Relaxed structures from a DFT study of In on Si's site at the Lomer edge dislocation in Si (Fd-3m)

They can include metastable forms and reference structures, such as a clean host or a free molecule. Learned potentials proposed many of the starting structures, and made any amorphous part.

The defect in the dipole's cell (InSi559, charge -1), relaxed in r2SCAN:
560
Lattice="19.118 -19.3038 -1.9265 19.1181 19.3038 1.9234 0 0 15.3992" pbc="T T T"
Si 19.198 -17.25 -0.001
Si 21.216 -15.868 -0.002
Si 17.388 -15.843 -0.002
Si 23.485 -11.762 0.019
Si 15.877 -11.713 0.022
Si 19.63 -11.737 -0.005
Si 12.128 -11.556 0
Si 17.752 -10.354 0.008
Si 21.585 -10.377 0.006
Si 25.453 -10.372 -0.003
Si 10.195 -10.291 -0.001
Si 14.052 -10.296 -0.003
Si 8.274 -6.471 -0.001
Si 12.117 -6.47 -0.002
Si 15.836 -6.311 -0.006
Si 23.384 -6.172 -0.008
Si 27.35 -6.033 -0.003
Si 31.275 -6.033 -0.003
Si 10.196 -5.238 0
Si 6.491 -5.023 0
Si 13.905 -5.026 -0.002
Si 17.557 -4.776 0.032
Si 21.395 -4.775 0.03
Si 25.278 -4.743 -0.003
Si 33.337 -4.739 -0.002
Si 29.31 -4.571 -0.002
Si 9.004 -1.247 -0.001
Si 11.386 -1.245 -0.001
Si 5.412 -0.767 0
Si 14.972 -0.759 -0.002
Si 1.54 -0.709 0
Si 18.848 -0.708 0
Si 22.722 -0.664 -0.001
Si 35.903 -0.667 -0.003
Si 26.66 -0.544 -0.003
Si 31.96 -0.545 -0.003
Si 19.507 -6.092 0.124
Si 18.849 -18.594 1.924
Si 17.578 -14.489 1.925
Si 21.395 -14.5 1.925
Si 23.41 -13.158 1.934
Si 19.532 -13.106 1.919
Si 15.806 -13.018 1.939
Si 10.198 -9.01 1.923
Si 14.054 -9.01 1.921
Si 17.786 -8.983 1.914
Si 21.544 -8.951 1.912
Si 25.446 -8.934 1.921
Si 29.311 -8.925 1.922
Si 8.265 -7.747 1.924
Si 12.13 -7.746 1.922
Si 15.897 -7.621 1.921
Si 23.465 -7.568 1.92
Si 27.373 -7.482 1.922
Si 10.194 -3.992 1.924
Si 6.583 -3.723 1.925
Si 13.809 -3.719 1.921
Si 17.362 -3.427 1.94
Si 21.239 -3.405 1.936
Si 25.161 -3.339 1.922
Si 33.463 -3.341 1.923
Si 29.312 -3.108 1.923
Si 8.505 -2.479 1.924
Si 11.884 -2.479 1.924
Si 4.987 -2.099 1.925
Si 15.386 -2.073 1.937
Si 19.197 -2.048 1.927
Si 23.069 -1.992 1.939
Si 35.569 -2.02 1.922
Si 27.055 -1.893 1.923
Si 31.567 -1.895 1.923
Si 7.941 1.892 1.924
Si 12.446 1.898 1.924
Si 3.939 2.02 1.925
Si 16.45 2.024 1.924
Si 20.308 2.059 1.923
Si 24.105 2.104 1.923
Si 34.52 2.098 1.922
Si 27.621 2.481 1.921
Si 30.998 2.474 1.923
Si 10.195 3.112 1.924
Si 6.047 3.339 1.925
Si 14.343 3.344 1.924
Si 18.29 3.44 1.924
Si 22.117 3.465 1.924
Si 25.701 3.728 1.922
Si 32.919 3.717 1.922
Si 29.312 3.993 1.922
Si 8.26 7.483 1.925
Si 12.133 7.485 1.924
Si 16.038 7.571 1.924
Si 19.88 7.565 1.923
Si 23.613 7.627 1.922
Si 27.382 7.75 1.922
Si 10.198 8.927 1.924
Si 14.06 8.936 1.924
Si 17.956 8.958 1.924
Si 21.723 8.987 1.923
Si 25.457 9.012 1.923
Si 23.681 12.995 1.923
Si 16.112 13.138 1.924
Si 19.976 13.11 1.924
Si 18.113 14.498 1.924
Si 21.929 14.488 1.924
Si 19.622 -7.542 1.951
Si 21.216 -15.87 3.849
Si 17.39 -15.845 3.849
Si 15.893 -11.684 3.849
Si 19.626 -11.739 3.845
Si 23.467 -11.736 3.846
Si 12.129 -11.557 3.849
Si 25.446 -10.369 3.846
Si 10.198 -10.29 3.849
Si 14.052 -10.293 3.848
Si 17.781 -10.316 3.842
Si 21.55 -10.342 3.84
Si 8.276 -6.472 3.849
Si 12.12 -6.471 3.847
Si 15.829 -6.309 3.847
Si 23.392 -6.166 3.846
Si 27.347 -6.033 3.847
Si 31.273 -6.034 3.847
Si 10.198 -5.239 3.848
Si 6.492 -5.025 3.849
Si 13.902 -5.02 3.847
Si 17.577 -4.809 3.848
Si 21.391 -4.801 3.847
Si 25.283 -4.738 3.847
Si 33.336 -4.74 3.847
Si 29.309 -4.571 3.847
Si 9.004 -1.247 3.849
Si 11.385 -1.244 3.849
Si 18.849 -0.703 3.849
Si 35.903 -0.667 3.847
Si 26.662 -0.541 3.848
Si 31.96 -0.545 3.847
Si 7.548 0.542 3.85
Si 34.095 0.765 3.847
Si 28.118 1.248 3.847
Si 30.499 1.243 3.848
Si 10.194 4.573 3.849
Si 14.218 4.742 3.849
Si 18.112 4.811 3.848
Si 21.929 4.822 3.848
Si 25.61 5.032 3.845
Si 29.311 5.238 3.848
Si 8.234 6.034 3.85
Si 12.157 6.037 3.849
Si 16.11 6.17 3.849
Si 19.976 6.199 3.848
Si 23.68 6.316 3.847
Si 27.393 6.477 3.847
Si 31.232 6.47 3.848
Si 17.956 10.349 3.849
Si 21.724 10.322 3.848
Si 25.458 10.296 3.848
Si 14.057 10.371 3.849
Si 16.038 11.735 3.849
Si 19.879 11.742 3.848
Si 23.614 11.682 3.848
Si 12.13 11.822 3.849
Si 22.118 15.844 3.849
Si 18.292 15.869 3.849
Si 20.309 17.251 3.848
Si 19.198 -17.253 3.85
Si 19.529 -6.198 3.867
Si 5.412 -0.767 3.85
Si 1.54 -0.71 3.85
Si 14.963 -0.748 3.856
Si 22.73 -0.645 3.858
Si 12.833 0.554 3.853
Si 3.605 0.666 3.85
Si 16.781 0.674 3.85
Si 20.657 0.719 3.851
Si 24.535 0.783 3.855
Si 6.179 4.725 3.858
Si 33.001 5.004 3.857
Si 18.849 -18.597 5.773
Si 17.579 -14.487 5.773
Si 21.393 -14.496 5.773
Si 19.53 -13.105 5.773
Si 23.395 -13.135 5.772
Si 15.824 -12.994 5.774
Si 10.199 -9.009 5.774
Si 14.055 -9.009 5.773
Si 17.786 -8.985 5.773
Si 21.549 -8.958 5.772
Si 25.445 -8.934 5.772
Si 29.309 -8.925 5.772
Si 8.266 -7.747 5.774
Si 12.132 -7.745 5.774
Si 15.898 -7.62 5.773
Si 19.629 -7.558 5.773
Si 23.465 -7.567 5.772
Si 27.372 -7.482 5.772
Si 10.197 -3.994 5.773
Si 6.584 -3.724 5.774
Si 13.807 -3.72 5.773
Si 17.386 -3.456 5.773
Si 21.216 -3.432 5.773
Si 25.159 -3.339 5.772
Si 33.463 -3.342 5.772
Si 29.311 -3.109 5.772
Si 8.507 -2.482 5.773
Si 11.884 -2.478 5.774
Si 4.988 -2.101 5.774
Si 15.398 -2.089 5.773
Si 19.196 -2.049 5.773
Si 23.055 -2.012 5.773
Si 35.569 -2.022 5.771
Si 27.053 -1.892 5.772
Si 31.566 -1.897 5.771
Si 7.944 1.889 5.778
Si 12.439 1.904 5.774
Si 3.939 2.019 5.776
Si 16.449 2.028 5.774
Si 20.308 2.064 5.773
Si 24.111 2.12 5.773
Si 34.521 2.096 5.773
Si 27.62 2.482 5.772
Si 30.994 2.468 5.778
Si 10.193 3.114 5.775
Si 6.051 3.333 5.779
Si 14.341 3.345 5.774
Si 18.29 3.443 5.774
Si 22.118 3.47 5.774
Si 25.706 3.739 5.773
Si 32.914 3.709 5.78
Si 29.312 3.992 5.774
Si 8.255 7.484 5.774
Si 12.129 7.485 5.774
Si 16.037 7.572 5.774
Si 19.879 7.566 5.774
Si 23.614 7.627 5.773
Si 27.384 7.751 5.773
Si 10.192 8.928 5.774
Si 14.056 8.936 5.774
Si 17.955 8.958 5.774
Si 21.724 8.987 5.773
Si 25.459 9.012 5.773
Si 23.682 12.994 5.773
Si 16.111 13.137 5.774
Si 19.976 13.109 5.773
Si 18.112 14.497 5.773
Si 21.929 14.487 5.773
Si 19.198 -17.253 7.696
Si 21.216 -15.87 7.696
Si 17.39 -15.845 7.697
Si 15.893 -11.684 7.699
Si 19.626 -11.739 7.7
Si 23.467 -11.736 7.699
Si 12.129 -11.557 7.699
Si 25.446 -10.369 7.698
Si 10.198 -10.289 7.7
Si 14.052 -10.293 7.699
Si 17.781 -10.316 7.704
Si 21.55 -10.342 7.704
Si 8.277 -6.472 7.699
Si 12.12 -6.471 7.7
Si 15.829 -6.309 7.7
Si 19.529 -6.198 7.679
Si 23.392 -6.165 7.698
Si 27.347 -6.033 7.698
Si 31.273 -6.034 7.697
Si 10.198 -5.239 7.699
Si 6.492 -5.025 7.699
Si 13.902 -5.02 7.699
Si 17.577 -4.809 7.697
Si 21.391 -4.801 7.699
Si 25.283 -4.738 7.697
Si 33.336 -4.74 7.697
Si 29.31 -4.571 7.697
Si 9.005 -1.252 7.698
Si 11.386 -1.245 7.699
Si 5.413 -0.769 7.699
Si 1.541 -0.712 7.699
Si 14.963 -0.748 7.69
Si 18.848 -0.703 7.697
Si 35.903 -0.67 7.696
Si 22.729 -0.646 7.688
Si 26.658 -0.543 7.697
Si 31.96 -0.548 7.697
Si 7.551 0.536 7.699
Si 12.834 0.553 7.694
Si 3.605 0.664 7.699
Si 16.781 0.673 7.696
Si 20.656 0.719 7.695
Si 24.534 0.783 7.691
Si 34.096 0.762 7.696
Si 28.113 1.245 7.696
Si 30.492 1.233 7.698
Si 10.192 4.574 7.699
Si 6.169 4.738 7.699
Si 14.217 4.743 7.699
Si 18.111 4.812 7.699
Si 21.929 4.823 7.699
Si 25.611 5.033 7.7
Si 33.015 5.02 7.697
Si 29.313 5.239 7.698
Si 8.231 6.036 7.699
Si 12.155 6.037 7.699
Si 16.109 6.17 7.699
Si 19.976 6.2 7.699
Si 23.681 6.316 7.698
Si 27.395 6.478 7.699
Si 31.234 6.472 7.697
Si 17.955 10.349 7.699
Si 21.724 10.322 7.698
Si 25.459 10.296 7.698
Si 14.056 10.372 7.699
Si 16.037 11.735 7.699
Si 19.879 11.742 7.698
Si 23.615 11.682 7.698
Si 12.129 11.822 7.699
Si 22.119 15.843 7.698
Si 18.292 15.867 7.698
Si 20.309 17.249 7.698
Si 18.849 -18.594 9.623
Si 17.578 -14.489 9.621
Si 21.395 -14.5 9.62
Si 23.41 -13.158 9.611
Si 19.532 -13.107 9.626
Si 15.807 -13.018 9.608
Si 10.198 -9.009 9.625
Si 14.054 -9.01 9.625
Si 17.786 -8.982 9.632
Si 21.544 -8.951 9.631
Si 25.446 -8.934 9.624
Si 29.311 -8.925 9.622
Si 8.265 -7.746 9.624
Si 12.13 -7.746 9.625
Si 15.897 -7.621 9.626
Si 23.465 -7.568 9.624
Si 19.622 -7.542 9.595
Si 27.373 -7.482 9.623
Si 10.195 -3.993 9.624
Si 6.584 -3.724 9.624
Si 13.809 -3.719 9.626
Si 17.362 -3.427 9.606
Si 21.239 -3.405 9.61
Si 25.161 -3.339 9.622
Si 33.463 -3.342 9.622
Si 29.312 -3.108 9.622
Si 8.506 -2.481 9.624
Si 11.884 -2.48 9.624
Si 4.988 -2.1 9.624
Si 15.386 -2.073 9.609
Si 19.197 -2.048 9.619
Si 23.069 -1.992 9.606
Si 35.569 -2.022 9.622
Si 27.054 -1.893 9.622
Si 31.567 -1.897 9.622
Si 7.944 1.888 9.62
Si 12.447 1.897 9.623
Si 3.939 2.018 9.623
Si 16.449 2.024 9.623
Si 20.308 2.058 9.623
Si 24.104 2.104 9.623
Si 34.52 2.096 9.62
Si 27.62 2.48 9.622
Si 30.993 2.468 9.618
Si 10.196 3.11 9.623
Si 6.051 3.332 9.618
Si 14.343 3.344 9.623
Si 18.29 3.44 9.623
Si 22.117 3.465 9.623
Si 25.7 3.727 9.623
Si 32.913 3.709 9.614
Si 29.311 3.991 9.621
Si 8.255 7.484 9.624
Si 12.129 7.485 9.624
Si 16.037 7.572 9.624
Si 19.879 7.566 9.624
Si 23.614 7.628 9.623
Si 27.384 7.752 9.624
Si 10.192 8.928 9.624
Si 14.057 8.936 9.624
Si 17.955 8.958 9.624
Si 21.724 8.987 9.623
Si 25.459 9.012 9.623
Si 23.682 12.994 9.623
Si 16.111 13.137 9.624
Si 19.976 13.109 9.623
Si 18.112 14.497 9.623
Si 21.929 14.487 9.623
Si 19.507 -6.093 11.421
Si 19.198 -17.25 11.547
Si 21.216 -15.868 11.547
Si 17.388 -15.843 11.547
Si 23.485 -11.761 11.526
Si 15.877 -11.712 11.525
Si 19.63 -11.738 11.55
Si 12.128 -11.556 11.547
Si 17.752 -10.354 11.538
Si 21.584 -10.377 11.538
Si 25.453 -10.372 11.547
Si 10.195 -10.292 11.548
Si 14.052 -10.296 11.55
Si 8.274 -6.471 11.549
Si 12.117 -6.47 11.55
Si 27.349 -6.034 11.548
Si 31.275 -6.033 11.547
Si 10.196 -5.239 11.549
Si 6.491 -5.024 11.549
Si 13.906 -5.026 11.549
Si 17.558 -4.777 11.514
Si 21.395 -4.776 11.516
Si 25.278 -4.744 11.547
Si 33.337 -4.74 11.547
Si 29.31 -4.571 11.546
Si 9.005 -1.248 11.548
Si 11.386 -1.245 11.549
Si 5.412 -0.767 11.549
Si 14.972 -0.759 11.548
Si 1.54 -0.71 11.549
Si 18.848 -0.708 11.547
Si 22.722 -0.664 11.547
Si 35.903 -0.668 11.546
Si 26.66 -0.544 11.548
Si 31.959 -0.545 11.547
Si 7.549 0.542 11.548
Si 12.84 0.548 11.549
Si 3.605 0.666 11.549
Si 16.784 0.671 11.548
Si 20.656 0.713 11.546
Si 24.527 0.77 11.549
Si 34.094 0.765 11.546
Si 28.116 1.245 11.547
Si 30.498 1.241 11.547
Si 10.195 4.572 11.548
Si 6.179 4.725 11.54
Si 14.218 4.741 11.549
Si 18.112 4.809 11.548
Si 21.928 4.82 11.548
Si 25.608 5.028 11.547
Si 33.001 5.005 11.537
Si 29.311 5.237 11.546
Si 8.235 6.033 11.547
Si 12.157 6.036 11.548
Si 16.11 6.168 11.548
Si 19.976 6.197 11.548
Si 23.68 6.314 11.547
Si 27.392 6.474 11.547
Si 31.231 6.47 11.546
Si 17.956 10.349 11.549
Si 21.724 10.322 11.548
Si 25.458 10.296 11.548
Si 14.057 10.371 11.549
Si 16.038 11.735 11.549
Si 19.879 11.743 11.548
Si 23.614 11.682 11.548
Si 12.13 11.822 11.549
Si 22.118 15.843 11.548
Si 18.292 15.868 11.548
Si 20.309 17.249 11.548
Si 15.836 -6.311 11.553
Si 23.384 -6.172 11.552
Si 18.849 -18.593 13.473
Si 17.578 -14.487 13.473
Si 21.395 -14.498 13.472
Si 19.531 -13.108 13.472
Si 23.4 -13.139 13.472
Si 15.822 -12.997 13.473
Si 17.669 -9.086 13.473
Si 21.682 -9.053 13.472
Si 10.177 -9.011 13.473
Si 14.021 -9.004 13.473
Si 25.488 -8.929 13.472
Si 29.332 -8.925 13.472
Si 8.251 -7.746 13.474
Si 12.101 -7.748 13.473
Si 15.869 -7.64 13.473
Si 23.509 -7.591 13.472
In 19.644 -7.548 13.472
Si 27.404 -7.484 13.472
Si 10.196 -3.993 13.474
Si 6.584 -3.723 13.474
Si 13.809 -3.722 13.473
Si 17.387 -3.457 13.472
Si 21.207 -3.444 13.472
Si 25.155 -3.343 13.472
Si 33.463 -3.341 13.472
Si 29.31 -3.109 13.472
Si 8.507 -2.48 13.473
Si 11.886 -2.479 13.474
Si 4.988 -2.1 13.474
Si 15.402 -2.094 13.473
Si 19.196 -2.051 13.473
Si 23.045 -2.023 13.472
Si 35.569 -2.02 13.472
Si 27.05 -1.896 13.472
Si 31.565 -1.896 13.472
Si 7.941 1.892 13.473
Si 12.446 1.897 13.473
Si 3.939 2.02 13.473
Si 16.45 2.023 13.473
Si 20.309 2.056 13.473
Si 24.105 2.104 13.473
Si 34.52 2.098 13.471
Si 27.621 2.48 13.471
Si 30.997 2.474 13.473
Si 10.195 3.111 13.473
Si 6.047 3.338 13.473
Si 14.344 3.343 13.473
Si 18.291 3.438 13.473
Si 22.117 3.463 13.473
Si 25.701 3.727 13.472
Si 32.919 3.717 13.471
Si 29.311 3.992 13.472
Si 8.261 7.483 13.472
Si 12.133 7.484 13.473
Si 16.038 7.571 13.473
Si 19.88 7.564 13.473
Si 23.613 7.626 13.472
Si 27.381 7.749 13.471
Si 10.198 8.927 13.473
Si 14.06 8.936 13.473
Si 17.956 8.958 13.473
Si 21.723 8.986 13.473
Si 25.457 9.011 13.472
Si 23.681 12.994 13.473
Si 16.112 13.138 13.474
Si 19.976 13.11 13.473
Si 18.113 14.498 13.473
Si 21.929 14.488 13.473
Si 7.548 0.542 15.399
Si 12.84 0.548 15.398
Si 3.605 0.667 15.399
Si 16.784 0.671 15.398
Si 20.656 0.713 15.399
Si 24.527 0.77 15.397
Si 34.095 0.765 15.396
Si 28.116 1.245 15.396
Si 30.498 1.242 15.397
Si 10.193 4.573 15.398
Si 6.171 4.737 15.398
Si 14.218 4.741 15.398
Si 18.112 4.809 15.398
Si 21.929 4.82 15.398
Si 25.609 5.028 15.397
Si 33.014 5.019 15.396
Si 29.313 5.239 15.397
Si 8.232 6.036 15.398
Si 12.157 6.036 15.398
Si 16.11 6.169 15.398
Si 19.976 6.198 15.398
Si 23.68 6.314 15.397
Si 27.393 6.475 15.397
Si 31.234 6.472 15.396
Si 17.958 10.348 15.398
Si 21.722 10.322 15.397
Si 25.449 10.295 15.397
Si 14.066 10.371 15.398
Si 16.043 11.735 15.399
Si 19.879 11.743 15.398
Si 23.609 11.682 15.397
Si 12.144 11.822 15.398
Si 22.118 15.844 15.398
Si 18.292 15.869 15.398
Si 20.309 17.251 15.398
